Relaxed crystal structures

NdCoSi (P4/nmm), relaxed in r2SCAN+rVV10:
{"group": "P4/nmm", "origin": 2, "cell": {"a": 4.024, "c": 6.944}, "sites": [["Nd", "2c", 0.25, 0.25, 0.6871], ["Co", "2a", 0.75, 0.25, 0], ["Si", "2c", 0.25, 0.25, 0.1693]]}

NaNd2Co2Si2 (I4/mmm), relaxed in r2SCAN+rVV10:
{"group": "I4/mmm", "cell": {"a": 3.978, "c": 19.207}, "sites": [["Na", "2a", 0, 0, 0], ["Nd", "4e", 0, 0, 0.3662], ["Co", "4d", 0, 0.5, 0.25], ["Si", "4e", 0, 0, 0.1912]]}

NaNd2Co2Si2 (I4/mmm), relaxed in PBEsol:
{"group": "I4/mmm", "cell": {"a": 3.897, "c": 19.598}, "sites": [["Na", "2a", 0, 0, 0], ["Nd", "4e", 0, 0, 0.367], ["Co", "4d", 0, 0.5, 0.25], ["Si", "4e", 0, 0, 0.19]]}

NaNdCoSi (P4/nmm), relaxed in r2SCAN+rVV10:
{"group": "P4/nmm", "origin": 2, "cell": {"a": 3.94, "c": 12.493}, "sites": [["Na", "2c", 0.25, 0.25, 0.4052], ["Nd", "2c", 0.25, 0.25, 0.8173], ["Co", "2a", 0.75, 0.25, 0], ["Si", "2c", 0.25, 0.25, 0.0923]]}

KNd2Co2Si2 (I4/mmm), relaxed in r2SCAN+rVV10:
{"group": "I4/mmm", "cell": {"a": 4.004, "c": 22.042}, "sites": [["K", "2a", 0, 0, 0], ["Nd", "4e", 0, 0, 0.3495], ["Co", "4d", 0, 0.5, 0.25], ["Si", "4e", 0, 0, 0.1989]]}

KNaNd4Co4Si4 (P4mm), relaxed in r2SCAN+rVV10:
{"group": "P4mm", "cell": {"a": 3.991, "c": 20.786}, "sites": [["Na", "1a", 0, 0, 0], ["Nd", "1b", 0.5, 0.5, 0.1273], ["Si", "1a", 0, 0, 0.1788], ["Co", "2c", 0.5, 0, 0.2337], ["Si", "1b", 0.5, 0.5, 0.2906], ["Nd", "1a", 0, 0, 0.3403], ["Nd", "1b", 0.5, 0.5, 0.4692], ["Si", "1a", 0, 0, 0.519], ["Co", "2c", 0.5, 0, 0.576], ["Si", "1b", 0.5, 0.5, 0.6308], ["Nd", "1a", 0, 0, 0.6823], ["K", "1b", 0.5, 0.5, 0.851]]}

KNd2Co2Si2 (P4/nmm), relaxed in r2SCAN+rVV10:
{"group": "P4/nmm", "origin": 2, "cell": {"a": 4.005, "c": 22.139}, "sites": [["Nd", "2c", 0.25, 0.25, 0.0602], ["Si", "2c", 0.25, 0.25, 0.8937], ["Co", "4f", 0.75, 0.25, 0.1598], ["Si", "2c", 0.25, 0.25, 0.2114], ["Nd", "2c", 0.25, 0.25, 0.7412], ["K", "2c", 0.25, 0.25, 0.4133]]}

CsNd8Co8Si8 (Cmmm), relaxed in r2SCAN+rVV10:
{"group": "Cmmm", "cell": {"a": 5.655, "b": 38.117, "c": 5.561}, "sites": [["Cs", "2a", 0, 0, 0], ["Nd", "4j", 0, 0.0977, 0.5], ["Nd", "4i", 0, 0.4024, 0], ["Nd", "4i", 0, 0.2143, 0], ["Nd", "4j", 0, 0.2857, 0.5], ["Co", "16r", 0.2495, 0.1557, 0.2496], ["Si", "4i", 0, 0.1251, 0], ["Si", "4j", 0, 0.3742, 0.5], ["Si", "4j", 0, 0.1869, 0.5], ["Si", "4i", 0, 0.3132, 0]]}

CsNd12Co12Si12 (Cmmm), relaxed in r2SCAN+rVV10:
{"group": "Cmmm", "cell": {"a": 5.687, "b": 51.848, "c": 5.587}, "sites": [["Cs", "2a", 0, 0, 0], ["Nd", "4j", 0, 0.0711, 0.5], ["Nd", "4i", 0, 0.429, 0], ["Nd", "4i", 0, 0.1562, 0], ["Nd", "4j", 0, 0.3438, 0.5], ["Nd", "4j", 0, 0.2076, 0.5], ["Nd", "4i", 0, 0.2924, 0], ["Co", "16r", 0.2495, 0.1133, 0.2496], ["Co", "8m", 0.25, 0.25, 0.25], ["Si", "4i", 0, 0.0909, 0], ["Si", "4j", 0, 0.4085, 0.5], ["Si", "4j", 0, 0.1363, 0.5], ["Si", "4i", 0, 0.3638, 0], ["Si", "4i", 0, 0.2273, 0], ["Si", "4j", 0, 0.2727, 0.5]]}

KNd12Co12Si12 (Cmmm), relaxed in r2SCAN+rVV10:
{"group": "Cmmm", "cell": {"a": 5.692, "b": 49.5, "c": 5.592}, "sites": [["K", "2a", 0, 0, 0], ["Nd", "4j", 0, 0.0628, 0.5], ["Nd", "4i", 0, 0.4373, 0], ["Nd", "4i", 0, 0.1519, 0], ["Nd", "4j", 0, 0.3481, 0.5], ["Nd", "4j", 0, 0.2057, 0.5], ["Nd", "4i", 0, 0.2944, 0], ["Co", "16r", 0.2494, 0.107, 0.2495], ["Co", "8m", 0.25, 0.25, 0.25], ["Si", "4i", 0, 0.0836, 0], ["Si", "4j", 0, 0.4158, 0.5], ["Si", "4j", 0, 0.131, 0.5], ["Si", "4i", 0, 0.369, 0], ["Si", "4i", 0, 0.2262, 0], ["Si", "4j", 0, 0.2738, 0.5]]}
